Relaxed structures from a DFT study of O at the Σ11 (113)[1-10] symmetric tilt grain boundary in bcc Mo

They can include metastable forms and reference structures, such as a clean host or a free molecule. Learned potentials proposed many of the starting structures, and made any amorphous part.

A periodic cell (Mo168O), relaxed in r2SCAN with the first 24 atoms held:
169
Lattice="6.6838 7.3892 0 -6.6838 7.3892 0 0 0 27.1508" pbc="T T T"
Mo -1.114 4.393 0.204
Mo 3.342 4.393 0.204
Mo -5.57 7.175 0.159
Mo -1.114 7.175 0.159
Mo 3.342 7.175 0.159
Mo 1.114 11.782 0.204
Mo -1.114 1.754 0.411
Mo -3.342 9.143 0.411
Mo 1.114 9.143 0.411
Mo -3.342 6.43 1.465
Mo 1.114 6.43 1.465
Mo 5.57 6.43 1.465
Mo -3.342 3.718 1.669
Mo 1.114 3.717 1.669
Mo -1.114 11.107 1.669
Mo -5.57 8.432 25.178
Mo -1.114 8.432 25.178
Mo 3.342 8.432 25.178
Mo 1.114 3.627 25.896
Mo -1.114 11.016 25.896
Mo 3.342 11.016 25.896
Mo -3.342 6.364 26.037
Mo 1.114 6.364 26.037
Mo 5.57 6.364 26.037
Mo -5.57 8.509 2.282
Mo -1.114 8.51 2.282
Mo 3.342 8.511 2.282
Mo -1.115 5.707 2.746
Mo 3.342 5.708 2.744
Mo 1.114 13.096 2.746
Mo -1.115 3.062 3.079
Mo -3.343 10.45 3.082
Mo 1.113 10.45 3.08
Mo -3.342 7.775 3.654
Mo 1.114 7.776 3.654
Mo 5.569 7.776 3.655
Mo -3.342 5.027 4.137
Mo 1.113 5.028 4.136
Mo -1.113 12.417 4.136
Mo 1.114 2.387 4.56
Mo -1.113 9.776 4.561
Mo 3.342 9.777 4.56
Mo -5.569 7.067 5.063
Mo -1.114 7.067 5.062
Mo 3.342 7.066 5.061
Mo -1.114 4.377 5.536
Mo 3.342 4.376 5.53
Mo 1.114 11.766 5.536
Mo -1.114 1.706 5.99
Mo -3.342 9.094 5.991
Mo 1.114 9.095 5.989
Mo -3.341 6.395 6.473
Mo 1.116 6.395 6.473
Mo 5.569 6.396 6.473
Mo -3.342 3.703 6.953
Mo 1.113 3.703 6.95
Mo -1.112 11.092 6.95
Mo -5.573 8.4 7.426
Mo -1.111 8.4 7.426
Mo 3.341 8.408 7.419
Mo -1.112 5.7 7.912
Mo 3.343 5.702 7.907
Mo 1.114 13.088 7.912
Mo -1.114 3.031 8.372
Mo -3.341 10.414 8.362
Mo 1.116 10.42 8.372
Mo -3.341 7.722 8.836
Mo 1.117 7.731 8.838
Mo 5.568 7.731 8.839
Mo -3.342 5.02 9.342
Mo 1.117 5.02 9.34
Mo -1.117 12.41 9.341
Mo 1.113 2.37 9.763
Mo -1.11 9.76 9.763
Mo 3.344 9.771 9.774
Mo -5.576 7.017 10.246
Mo -1.106 7.018 10.246
Mo 3.343 7.046 10.222
Mo -1.113 4.347 10.833
Mo 3.344 4.342 10.804
Mo 1.116 11.736 10.834
Mo -3.341 9.059 11.15
Mo -1.118 1.696 11.166
Mo 1.121 9.086 11.165
Mo -3.341 6.281 11.609
Mo 1.123 6.3 11.63
Mo 5.563 6.3 11.632
Mo 1.093 3.655 12.217
Mo -1.091 11.043 12.22
Mo -3.341 3.714 12.267
Mo -5.571 8.344 12.449
Mo -1.108 8.344 12.448
Mo 3.343 8.401 12.465
Mo 3.341 5.722 13.146
Mo -1.061 5.632 13.522
Mo 1.062 13.021 13.521
Mo -3.338 10.245 13.57
Mo -1.094 3.011 13.733
Mo 1.096 10.4 13.732
Mo -3.339 7.559 13.767
Mo 1.091 7.639 13.789
Mo 5.596 7.639 13.79
O 3.319 4.527 14.772
Mo -5.538 8.437 15.046
Mo -1.141 8.437 15.045
Mo 3.345 8.371 15.058
Mo -3.34 3.74 15.188
Mo 1.159 3.75 15.202
Mo -1.154 11.142 15.205
Mo -3.341 6.315 15.92
Mo 1.061 6.369 15.956
Mo 5.625 6.367 15.955
Mo -1.105 1.762 16.321
Mo 1.108 9.151 16.322
Mo -3.34 9.107 16.365
Mo -1.109 4.38 16.616
Mo 1.111 11.768 16.616
Mo 3.345 4.436 16.825
Mo -5.576 7.058 17.252
Mo -1.106 7.058 17.253
Mo 3.344 7.083 17.292
Mo 1.12 2.423 17.721
Mo -1.116 9.812 17.722
Mo 3.344 9.814 17.71
Mo -3.342 5.049 18.16
Mo 1.109 5.049 18.182
Mo -1.107 12.439 18.184
Mo -3.341 7.75 18.683
Mo 1.115 7.77 18.69
Mo 5.571 7.769 18.69
Mo -1.113 3.043 19.133
Mo 1.116 10.432 19.134
Mo -3.34 10.424 19.166
Mo -1.116 5.702 19.58
Mo 3.343 5.713 19.625
Mo 1.117 13.091 19.581
Mo -5.568 8.395 20.073
Mo -1.114 8.395 20.073
Mo 3.343 8.407 20.081
Mo -3.341 3.695 20.551
Mo 1.111 3.693 20.56
Mo -1.109 11.082 20.56
Mo -3.342 6.371 21.035
Mo 1.114 6.378 21.043
Mo 5.572 6.377 21.043
Mo -1.114 1.69 21.53
Mo -3.341 9.071 21.53
Mo 1.116 9.079 21.53
Mo -1.116 4.345 21.975
Mo 3.342 4.345 21.982
Mo 1.115 11.734 21.975
Mo -5.57 7.017 22.43
Mo -1.112 7.017 22.43
Mo 3.342 7.023 22.443
Mo 1.115 2.341 22.944
Mo -1.113 9.729 22.945
Mo 3.343 9.733 22.947
Mo -3.343 4.964 23.387
Mo 1.113 4.965 23.39
Mo -1.114 12.354 23.39
Mo -3.342 7.717 23.837
Mo 1.113 7.72 23.842
Mo 5.572 7.721 23.842
Mo -1.114 2.995 24.478
Mo -3.342 10.382 24.48
Mo 1.114 10.383 24.478
Mo -1.115 5.635 24.771
Mo 3.343 5.634 24.773
Mo 1.116 13.024 24.771

A periodic cell (Mo168O), relaxed in r2SCAN with the first 24 atoms held:
169
Lattice="6.6838 7.3892 0 -6.6838 7.3892 0 0 0 27.1508" pbc="T T T"
Mo -1.114 4.393 0.204
Mo 3.342 4.393 0.204
Mo -5.57 7.175 0.159
Mo -1.114 7.175 0.159
Mo 3.342 7.175 0.159
Mo 1.114 11.782 0.204
Mo -1.114 1.754 0.411
Mo -3.342 9.143 0.411
Mo 1.114 9.143 0.411
Mo -3.342 6.43 1.465
Mo 1.114 6.43 1.465
Mo 5.57 6.43 1.465
Mo -3.342 3.718 1.669
Mo 1.114 3.717 1.669
Mo -1.114 11.107 1.669
Mo -5.57 8.432 25.178
Mo -1.114 8.432 25.178
Mo 3.342 8.432 25.178
Mo 1.114 3.627 25.896
Mo -1.114 11.016 25.896
Mo 3.342 11.016 25.896
Mo -3.342 6.364 26.037
Mo 1.114 6.364 26.037
Mo 5.57 6.364 26.037
Mo -5.57 8.519 2.285
Mo -1.114 8.519 2.285
Mo 3.341 8.519 2.285
Mo -1.114 5.72 2.752
Mo 3.34 5.72 2.752
Mo 1.113 13.11 2.751
Mo -1.115 3.077 3.085
Mo -3.343 10.467 3.085
Mo 1.113 10.467 3.086
Mo -3.342 7.796 3.658
Mo 1.114 7.796 3.657
Mo 5.569 7.796 3.658
Mo 1.113 5.05 4.147
Mo -3.342 5.051 4.145
Mo -1.115 12.44 4.145
Mo 1.115 2.412 4.571
Mo -1.113 9.8 4.572
Mo 3.342 9.801 4.572
Mo -5.57 7.095 5.072
Mo -1.113 7.094 5.072
Mo 3.341 7.094 5.072
Mo -1.113 4.408 5.548
Mo 3.342 4.408 5.548
Mo 1.114 11.8 5.547
Mo -1.115 1.742 5.995
Mo -3.34 9.131 5.995
Mo 1.114 9.133 5.994
Mo -3.338 6.436 6.483
Mo 1.116 6.434 6.482
Mo 5.569 6.436 6.483
Mo -3.341 3.745 6.965
Mo 1.115 3.739 6.969
Mo -1.113 11.134 6.965
Mo -5.569 8.447 7.442
Mo -1.109 8.448 7.446
Mo 3.34 8.448 7.445
Mo -1.109 5.745 7.928
Mo 3.34 5.746 7.929
Mo 1.115 13.139 7.929
Mo -1.111 3.078 8.387
Mo -3.339 10.466 8.387
Mo 1.117 10.478 8.383
Mo -3.338 7.79 8.843
Mo 1.116 7.794 8.841
Mo 5.57 7.79 8.844
Mo -3.335 5.08 9.354
Mo 1.116 5.063 9.361
Mo -1.117 12.468 9.354
Mo 1.117 2.431 9.806
Mo -1.108 9.84 9.795
Mo 3.342 9.841 9.795
Mo -5.568 7.085 10.246
Mo -1.088 7.081 10.254
Mo 3.322 7.081 10.254
Mo -1.104 4.399 10.868
Mo 3.339 4.399 10.869
Mo 1.117 11.827 10.88
Mo -1.12 1.754 11.185
Mo -3.329 9.143 11.186
Mo 1.117 9.177 11.172
Mo -3.312 6.354 11.596
Mo 1.117 6.375 11.594
Mo 5.546 6.353 11.598
Mo 1.117 3.706 12.292
Mo -3.344 3.781 12.301
Mo -1.105 11.169 12.303
Mo -5.566 8.395 12.462
Mo -1.1 8.442 12.454
Mo 3.334 8.442 12.454
O 1.121 5.604 13.747
Mo -3.301 7.577 13.745
Mo 5.537 7.582 13.745
Mo 1.118 7.733 13.745
Mo -1.142 2.943 13.766
Mo -1.12 5.575 13.806
Mo 3.356 5.574 13.809
Mo -3.308 10.331 13.766
Mo 1.117 10.453 13.775
Mo 1.113 13.038 13.97
Mo -5.565 8.364 15.035
Mo -1.103 8.386 15.057
Mo 3.341 8.386 15.057
Mo 1.117 3.645 15.244
Mo -3.334 3.711 15.238
Mo -1.115 11.099 15.239
Mo -3.315 6.293 15.891
Mo 1.117 6.319 15.902
Mo 5.548 6.292 15.889
Mo -1.119 1.686 16.334
Mo -3.33 9.075 16.333
Mo 1.118 9.109 16.338
Mo -1.104 4.336 16.658
Mo 3.338 4.335 16.657
Mo 1.117 11.752 16.66
Mo -5.568 7.011 17.245
Mo -1.091 7.009 17.249
Mo 3.324 7.009 17.249
Mo 1.118 2.36 17.712
Mo -1.11 9.762 17.729
Mo 3.345 9.762 17.728
Mo -3.336 5.005 18.158
Mo 1.116 4.99 18.153
Mo -1.116 12.394 18.158
Mo -3.342 7.709 18.666
Mo 1.116 7.714 18.671
Mo 5.574 7.71 18.665
Mo -1.112 2.998 19.133
Mo -3.34 10.387 19.133
Mo 1.117 10.399 19.137
Mo -1.11 5.665 19.582
Mo 3.341 5.664 19.582
Mo 1.115 13.056 19.58
Mo -5.569 8.36 20.067
Mo -1.11 8.362 20.066
Mo 3.342 8.362 20.066
Mo 1.115 3.658 20.552
Mo -1.113 11.052 20.554
Mo 3.344 11.053 20.554
Mo -3.34 6.346 21.03
Mo 1.115 6.345 21.031
Mo 5.569 6.346 21.03
Mo -1.113 1.657 21.52
Mo -3.34 9.047 21.519
Mo 1.116 9.049 21.521
Mo -1.113 4.321 21.971
Mo 3.342 4.32 21.971
Mo 1.114 11.712 21.972
Mo -5.569 6.996 22.428
Mo -1.113 6.995 22.429
Mo 3.342 6.995 22.43
Mo 1.115 2.324 22.94
Mo -1.113 9.714 22.94
Mo 3.343 9.714 22.94
Mo -3.342 4.949 23.387
Mo 1.113 4.948 23.386
Mo -1.115 12.338 23.386
Mo -3.342 7.704 23.834
Mo 1.114 7.705 23.834
Mo 5.57 7.704 23.834
Mo -1.115 2.983 24.474
Mo -3.342 10.373 24.474
Mo 1.113 10.372 24.474
Mo -1.113 5.627 24.768
Mo 3.342 5.627 24.767
Mo 1.115 13.017 24.768

A periodic cell (Mo168O), relaxed in r2SCAN with the first 24 atoms held:
169
Lattice="6.6838 7.3892 0 -6.6838 7.3892 0 0 0 27.1508" pbc="T T T"
Mo -1.114 4.393 0.204
Mo 3.342 4.393 0.204
Mo -5.57 7.175 0.159
Mo -1.114 7.175 0.159
Mo 3.342 7.175 0.159
Mo 1.114 11.782 0.204
Mo -1.114 1.754 0.411
Mo -3.342 9.143 0.411
Mo 1.114 9.143 0.411
Mo -3.342 6.43 1.465
Mo 1.114 6.43 1.465
Mo 5.57 6.43 1.465
Mo -3.342 3.718 1.669
Mo 1.114 3.717 1.669
Mo -1.114 11.107 1.669
Mo -5.57 8.432 25.178
Mo -1.114 8.432 25.178
Mo 3.342 8.432 25.178
Mo 1.114 3.627 25.896
Mo -1.114 11.016 25.896
Mo 3.342 11.016 25.896
Mo -3.342 6.364 26.037
Mo 1.114 6.364 26.037
Mo 5.57 6.364 26.037
Mo -5.569 8.518 2.284
Mo -1.114 8.518 2.283
Mo 3.342 8.518 2.284
Mo 1.113 13.107 2.75
Mo -1.115 5.719 2.75
Mo 3.341 5.718 2.75
Mo -1.115 3.075 3.084
Mo -3.342 10.465 3.085
Mo 1.113 10.464 3.085
Mo -3.342 7.793 3.656
Mo 1.114 7.793 3.656
Mo 5.57 7.792 3.657
Mo -3.342 5.048 4.145
Mo 1.113 5.047 4.145
Mo -1.114 12.437 4.144
Mo 1.116 2.409 4.569
Mo -1.113 9.796 4.57
Mo 3.342 9.797 4.569
Mo -5.569 7.09 5.07
Mo -1.113 7.092 5.07
Mo 3.343 7.09 5.07
Mo -1.113 4.406 5.544
Mo 3.343 4.405 5.545
Mo 1.113 11.794 5.545
Mo -1.113 1.736 5.993
Mo -3.34 9.126 5.995
Mo 1.115 9.126 5.995
Mo -3.339 6.43 6.481
Mo 1.115 6.43 6.481
Mo 5.572 6.429 6.481
Mo -3.34 3.737 6.964
Mo 1.117 3.737 6.964
Mo -1.112 11.127 6.964
Mo -5.565 8.442 7.439
Mo -1.112 8.44 7.443
Mo 3.341 8.441 7.44
Mo -1.111 5.743 7.924
Mo 3.345 5.741 7.926
Mo 1.116 13.131 7.925
Mo -1.111 3.072 8.381
Mo -3.337 10.463 8.38
Mo 1.115 10.464 8.38
Mo -3.335 7.781 8.845
Mo 1.113 7.781 8.845
Mo 5.573 7.782 8.841
Mo -3.341 5.067 9.349
Mo 1.117 5.066 9.35
Mo -1.111 12.457 9.354
Mo 1.122 2.43 9.789
Mo -1.11 9.825 9.795
Mo 3.34 9.82 9.789
Mo -5.567 7.077 10.248
Mo 3.346 7.077 10.249
Mo -1.111 7.062 10.265
Mo -1.11 4.382 10.821
Mo 3.348 4.408 10.867
Mo 1.116 11.798 10.868
Mo -1.11 1.757 11.181
Mo -3.33 9.146 11.17
Mo 1.111 9.147 11.17
Mo -3.346 6.342 11.612
Mo 1.126 6.341 11.613
Mo 5.574 6.345 11.598
Mo -3.348 3.752 12.27
Mo 1.129 3.751 12.271
Mo -1.11 11.164 12.303
Mo -5.565 8.418 12.457
Mo -1.109 8.439 12.466
Mo 3.346 8.418 12.456
Mo -1.111 5.712 13.422
Mo -1.11 3.012 13.737
Mo 5.575 7.611 13.738
Mo -3.365 7.656 13.731
Mo 1.149 7.656 13.732
Mo -3.329 10.403 13.755
Mo 1.11 10.403 13.755
Mo 3.317 5.651 13.921
Mo 1.145 13.04 13.924
Mo -5.563 8.363 15.046
Mo 3.348 8.366 15.046
Mo -1.108 8.385 15.052
Mo 1.141 3.662 15.191
Mo -1.109 11.095 15.22
Mo 3.324 11.052 15.191
O -1.109 6.15 15.521
Mo -3.316 6.265 15.848
Mo 1.096 6.264 15.846
Mo 5.574 6.284 15.871
Mo -1.109 1.692 16.327
Mo -3.342 9.111 16.333
Mo 1.122 9.112 16.332
Mo -1.11 4.317 16.641
Mo 3.339 4.349 16.65
Mo 1.125 11.738 16.65
Mo -5.555 7.008 17.227
Mo 3.335 7.008 17.226
Mo -1.11 7.106 17.385
Mo 1.113 2.374 17.721
Mo -1.109 9.779 17.727
Mo 3.352 9.763 17.721
Mo -3.341 5.011 18.159
Mo 1.118 5.011 18.159
Mo -1.112 12.412 18.152
Mo -3.347 7.72 18.663
Mo 1.125 7.719 18.663
Mo 5.573 7.71 18.658
Mo -1.111 3.009 19.123
Mo -3.341 10.405 19.132
Mo 1.119 10.405 19.132
Mo -1.111 5.672 19.591
Mo 3.344 5.675 19.576
Mo 1.116 13.064 19.577
Mo -5.576 8.373 20.065
Mo -1.112 8.396 20.107
Mo 3.352 8.373 20.064
Mo -1.112 11.063 20.549
Mo 1.114 3.668 20.551
Mo 3.346 11.058 20.551
Mo -3.342 6.357 21.033
Mo 1.117 6.356 21.034
Mo 5.571 6.355 21.029
Mo -1.113 1.661 21.512
Mo -3.341 9.056 21.518
Mo 1.118 9.057 21.518
Mo -1.113 4.326 21.974
Mo 3.342 4.33 21.971
Mo 1.116 11.719 21.971
Mo -5.569 7.003 22.428
Mo -1.112 7.001 22.433
Mo 3.344 7.004 22.427
Mo 1.115 2.331 22.941
Mo 3.344 9.719 22.941
Mo -1.113 9.726 22.951
Mo -3.342 4.954 23.385
Mo 1.114 4.955 23.384
Mo -1.114 12.345 23.384
Mo -3.341 7.71 23.836
Mo 1.114 7.71 23.836
Mo 5.57 7.71 23.835
Mo -1.114 2.987 24.466
Mo -3.343 10.375 24.472
Mo 1.115 10.375 24.473
Mo -1.113 5.63 24.769
Mo 3.342 5.63 24.767
Mo 1.115 13.02 24.767

A periodic cell (Mo168O), relaxed in r2SCAN with the first 24 atoms held:
169
Lattice="6.6838 7.3892 0 -6.6838 7.3892 0 0 0 27.1508" pbc="T T T"
Mo -1.114 4.393 0.204
Mo 3.342 4.393 0.204
Mo -5.57 7.175 0.159
Mo -1.114 7.175 0.159
Mo 3.342 7.175 0.159
Mo 1.114 11.782 0.204
Mo -1.114 1.754 0.411
Mo -3.342 9.143 0.411
Mo 1.114 9.143 0.411
Mo -3.342 6.43 1.465
Mo 1.114 6.43 1.465
Mo 5.57 6.43 1.465
Mo -3.342 3.718 1.669
Mo 1.114 3.717 1.669
Mo -1.114 11.107 1.669
Mo -5.57 8.432 25.178
Mo -1.114 8.432 25.178
Mo 3.342 8.432 25.178
Mo 1.114 3.627 25.896
Mo -1.114 11.016 25.896
Mo 3.342 11.016 25.896
Mo -3.342 6.364 26.037
Mo 1.114 6.364 26.037
Mo 5.57 6.364 26.037
Mo -5.57 8.523 2.284
Mo -1.114 8.524 2.282
Mo 3.343 8.523 2.284
Mo -1.114 5.725 2.749
Mo 3.34 5.725 2.752
Mo 1.113 13.114 2.752
Mo -1.115 3.083 3.093
Mo -3.344 10.472 3.088
Mo 1.114 10.472 3.088
Mo -3.342 7.803 3.655
Mo 1.114 7.803 3.655
Mo 5.57 7.802 3.656
Mo -3.342 5.058 4.148
Mo 1.113 5.058 4.148
Mo -1.115 12.447 4.149
Mo 1.115 2.419 4.57
Mo -1.113 9.812 4.565
Mo 3.343 9.808 4.57
Mo -5.569 7.103 5.073
Mo -1.113 7.103 5.069
Mo 3.342 7.103 5.073
Mo -1.114 4.415 5.543
Mo 3.342 4.418 5.549
Mo 1.115 11.807 5.549
Mo -1.114 1.748 6
Mo -3.343 9.141 5.997
Mo 1.116 9.142 5.998
Mo -3.34 6.448 6.48
Mo 1.116 6.448 6.48
Mo 5.571 6.446 6.482
Mo -3.339 3.751 6.969
Mo 1.114 3.752 6.969
Mo -1.113 11.144 6.97
Mo -5.576 8.461 7.442
Mo -1.113 8.48 7.411
Mo 3.35 8.462 7.442
Mo -1.112 5.755 7.923
Mo 3.343 5.759 7.931
Mo 1.116 13.148 7.93
Mo -1.111 3.091 8.396
Mo -3.342 10.484 8.39
Mo 1.119 10.485 8.39
Mo -3.343 7.804 8.848
Mo 1.119 7.804 8.849
Mo 5.572 7.797 8.845
Mo -3.341 5.087 9.353
Mo 1.117 5.087 9.353
Mo -1.113 12.486 9.355
Mo 1.115 2.457 9.803
Mo 3.346 9.845 9.803
Mo -1.111 9.863 9.806
Mo -1.111 7.17 10.136
Mo -5.559 7.087 10.255
Mo 3.335 7.086 10.257
Mo -1.111 4.382 10.891
Mo 3.34 4.428 10.897
Mo 1.123 11.817 10.897
Mo -1.111 1.757 11.189
Mo -3.339 9.176 11.184
Mo 1.118 9.176 11.184
Mo -3.333 6.325 11.637
Mo 1.111 6.325 11.638
Mo 5.573 6.346 11.599
O -1.114 6.212 11.997
Mo 1.149 3.713 12.35
Mo 3.312 11.102 12.349
Mo -1.111 11.165 12.331
Mo -5.567 8.401 12.452
Mo 3.345 8.402 12.452
Mo -1.111 8.453 12.473
Mo 5.575 7.603 13.738
Mo -1.111 3.004 13.784
Mo -3.377 7.641 13.758
Mo 1.159 7.64 13.758
Mo -3.33 10.395 13.788
Mo 1.108 10.394 13.788
Mo 3.323 5.643 13.954
Mo 1.137 13.032 13.955
Mo -1.112 5.682 14.078
Mo -5.566 8.37 15.043
Mo -1.109 8.366 15.049
Mo 3.349 8.37 15.044
Mo -1.111 11.077 15.246
Mo -3.334 3.687 15.262
Mo 1.113 3.688 15.262
Mo -3.334 6.272 15.875
Mo 1.113 6.271 15.875
Mo 5.574 6.273 15.873
Mo -1.11 1.678 16.338
Mo -3.336 9.07 16.344
Mo 1.116 9.071 16.344
Mo -1.11 4.308 16.706
Mo 3.345 4.323 16.672
Mo 1.118 11.713 16.671
Mo -5.567 6.993 17.241
Mo -1.111 6.986 17.246
Mo 3.345 6.993 17.241
Mo 1.119 2.343 17.733
Mo -1.11 9.733 17.73
Mo 3.345 9.732 17.734
Mo -3.341 4.984 18.165
Mo 1.116 4.984 18.166
Mo -1.112 12.376 18.155
Mo -3.339 7.691 18.664
Mo 1.117 7.69 18.664
Mo 5.572 7.689 18.663
Mo -1.112 2.985 19.14
Mo -3.337 10.377 19.138
Mo 1.115 10.376 19.138
Mo -1.112 5.654 19.589
Mo 3.345 5.652 19.582
Mo 1.115 13.041 19.582
Mo -5.567 8.348 20.069
Mo -1.113 8.349 20.071
Mo 3.342 8.347 20.069
Mo 1.117 3.649 20.555
Mo -1.112 11.039 20.554
Mo 3.343 11.038 20.556
Mo -3.341 6.333 21.032
Mo 1.115 6.334 21.033
Mo 5.571 6.333 21.03
Mo -1.112 1.645 21.52
Mo -3.34 9.036 21.519
Mo 1.116 9.036 21.519
Mo -1.113 4.312 21.975
Mo 3.343 4.313 21.974
Mo 1.114 11.702 21.974
Mo -5.569 6.986 22.431
Mo -1.113 6.988 22.433
Mo 3.343 6.987 22.431
Mo 1.115 2.317 22.942
Mo -1.113 9.706 22.941
Mo 3.343 9.706 22.942
Mo -3.342 4.942 23.388
Mo 1.114 4.942 23.388
Mo -1.115 12.331 23.388
Mo -3.342 7.699 23.834
Mo 1.115 7.699 23.834
Mo 5.57 7.698 23.833
Mo -1.114 2.978 24.475
Mo -3.342 10.367 24.474
Mo 1.114 10.367 24.475
Mo -1.113 5.624 24.769
Mo 3.343 5.624 24.769
Mo 1.115 13.013 24.769

A periodic cell (Mo168O), relaxed in r2SCAN with the first 24 atoms held:
169
Lattice="6.6838 7.3892 0 -6.6838 7.3892 0 0 0 27.1508" pbc="T T T"
Mo -1.114 4.393 0.204
Mo 3.342 4.393 0.204
Mo -5.57 7.175 0.159
Mo -1.114 7.175 0.159
Mo 3.342 7.175 0.159
Mo 1.114 11.782 0.204
Mo -1.114 1.754 0.411
Mo -3.342 9.143 0.411
Mo 1.114 9.143 0.411
Mo -3.342 6.43 1.465
Mo 1.114 6.43 1.465
Mo 5.57 6.43 1.465
Mo -3.342 3.718 1.669
Mo 1.114 3.717 1.669
Mo -1.114 11.107 1.669
Mo -5.57 8.432 25.178
Mo -1.114 8.432 25.178
Mo 3.342 8.432 25.178
Mo 1.114 3.627 25.896
Mo -1.114 11.016 25.896
Mo 3.342 11.016 25.896
Mo -3.342 6.364 26.037
Mo 1.114 6.364 26.037
Mo 5.57 6.364 26.037
Mo -5.565 8.514 2.283
Mo -1.11 8.513 2.285
Mo 3.346 8.513 2.284
Mo -1.11 5.712 2.749
Mo 3.345 5.712 2.749
Mo 1.118 13.101 2.75
Mo -1.11 3.066 3.084
Mo -3.338 10.456 3.084
Mo 1.118 10.455 3.083
Mo -3.334 7.782 3.657
Mo 1.122 7.781 3.659
Mo 5.577 7.781 3.657
Mo -3.335 5.035 4.142
Mo 1.121 5.036 4.141
Mo -1.107 12.425 4.142
Mo 1.124 2.394 4.566
Mo -1.103 9.784 4.566
Mo 3.353 9.783 4.566
Mo -5.559 7.075 5.066
Mo -1.103 7.075 5.068
Mo 3.352 7.075 5.069
Mo -1.103 4.387 5.542
Mo 3.354 4.388 5.54
Mo 1.127 11.776 5.543
Mo -1.102 1.716 5.997
Mo -3.328 9.106 5.997
Mo 1.127 9.105 5.997
Mo -3.326 6.408 6.481
Mo 1.129 6.406 6.484
Mo 5.585 6.408 6.479
Mo -3.326 3.714 6.961
Mo 1.13 3.717 6.957
Mo -1.099 11.106 6.959
Mo -5.553 8.416 7.434
Mo -1.096 8.416 7.435
Mo 3.361 8.416 7.438
Mo -1.096 5.715 7.923
Mo 3.359 5.72 7.925
Mo 1.133 13.106 7.916
Mo -1.091 3.046 8.378
Mo -3.321 10.436 8.373
Mo 1.136 10.432 8.38
Mo 5.593 7.747 8.85
Mo -3.318 7.745 8.85
Mo 1.133 7.747 8.852
Mo -1.094 12.43 9.344
Mo -3.316 5.033 9.35
Mo 1.137 5.037 9.355
Mo 1.139 2.401 9.77
Mo -1.089 9.787 9.776
Mo 3.37 9.776 9.787
Mo -5.541 7.04 10.252
Mo -1.082 7.043 10.259
Mo 3.368 7.042 10.267
Mo -1.085 4.365 10.841
Mo 3.371 4.371 10.836
Mo 1.136 11.747 10.809
Mo -1.081 1.718 11.176
Mo -3.295 9.117 11.165
Mo 1.148 9.104 11.178
Mo -3.317 6.305 11.645
Mo 1.146 6.316 11.633
Mo 5.591 6.327 11.64
Mo -3.307 3.698 12.251
Mo 1.142 3.722 12.263
Mo -1.08 11.114 12.256
Mo -5.507 8.436 12.413
Mo -1.067 8.402 12.461
Mo 3.393 8.39 12.489
Mo 1.244 13.059 13.353
Mo -1.12 5.671 13.487
Mo 3.406 5.674 13.497
Mo -1.083 2.988 13.728
Mo -3.32 10.424 13.716
Mo 1.138 10.42 13.711
Mo 1.149 7.613 13.779
Mo 5.677 7.617 13.802
Mo -3.261 7.656 13.769
Mo -5.46 8.513 15.011
O 0.4 13.992 15.007
Mo -1.084 8.406 15.059
Mo 3.361 8.395 15.058
Mo -3.33 3.762 15.19
Mo 1.129 3.794 15.185
Mo -1.125 11.057 15.193
Mo -3.303 6.341 15.908
Mo 1.102 6.337 15.931
Mo 5.308 6.231 15.987
Mo -1.119 1.775 16.324
Mo -3.328 9.131 16.343
Mo 1.12 9.136 16.331
Mo -1.123 4.394 16.624
Mo 3.299 4.37 16.632
Mo 1.096 11.739 16.644
Mo -5.624 7.053 17.229
Mo -1.121 7.048 17.265
Mo 3.294 7.071 17.309
Mo 1.101 2.414 17.703
Mo -1.134 9.788 17.73
Mo 3.336 9.817 17.712
Mo -3.359 5.047 18.15
Mo 1.095 5.042 18.171
Mo -1.143 12.409 18.2
Mo -3.369 7.74 18.664
Mo 1.099 7.758 18.688
Mo 5.55 7.751 18.661
Mo -1.124 3.034 19.131
Mo -3.362 10.411 19.143
Mo 1.103 10.431 19.126
Mo -1.129 5.694 19.58
Mo 3.322 5.689 19.597
Mo 1.099 13.087 19.57
Mo -5.588 8.384 20.053
Mo -1.122 8.392 20.075
Mo 3.329 8.404 20.085
Mo 3.331 11.079 20.547
Mo 1.1 3.684 20.55
Mo -1.125 11.074 20.557
Mo -3.354 6.371 21.029
Mo 1.101 6.368 21.042
Mo 5.558 6.371 21.035
Mo -1.125 1.68 21.52
Mo -3.354 9.065 21.517
Mo 1.105 9.073 21.528
Mo -1.124 4.339 21.971
Mo 3.331 4.337 21.978
Mo 1.107 11.729 21.97
Mo -5.579 7.012 22.424
Mo -1.123 7.013 22.43
Mo 3.334 7.013 22.431
Mo 1.105 2.335 22.935
Mo -1.123 9.728 22.944
Mo 3.337 9.731 22.945
Mo -3.349 4.963 23.384
Mo 1.106 4.96 23.388
Mo -1.121 12.351 23.387
Mo -3.348 7.716 23.837
Mo 1.11 7.718 23.839
Mo 5.565 7.716 23.838
Mo -1.117 2.992 24.473
Mo -3.346 10.38 24.47
Mo 1.111 10.383 24.474
Mo -1.116 5.634 24.768
Mo 3.34 5.633 24.771
Mo 1.112 13.024 24.767
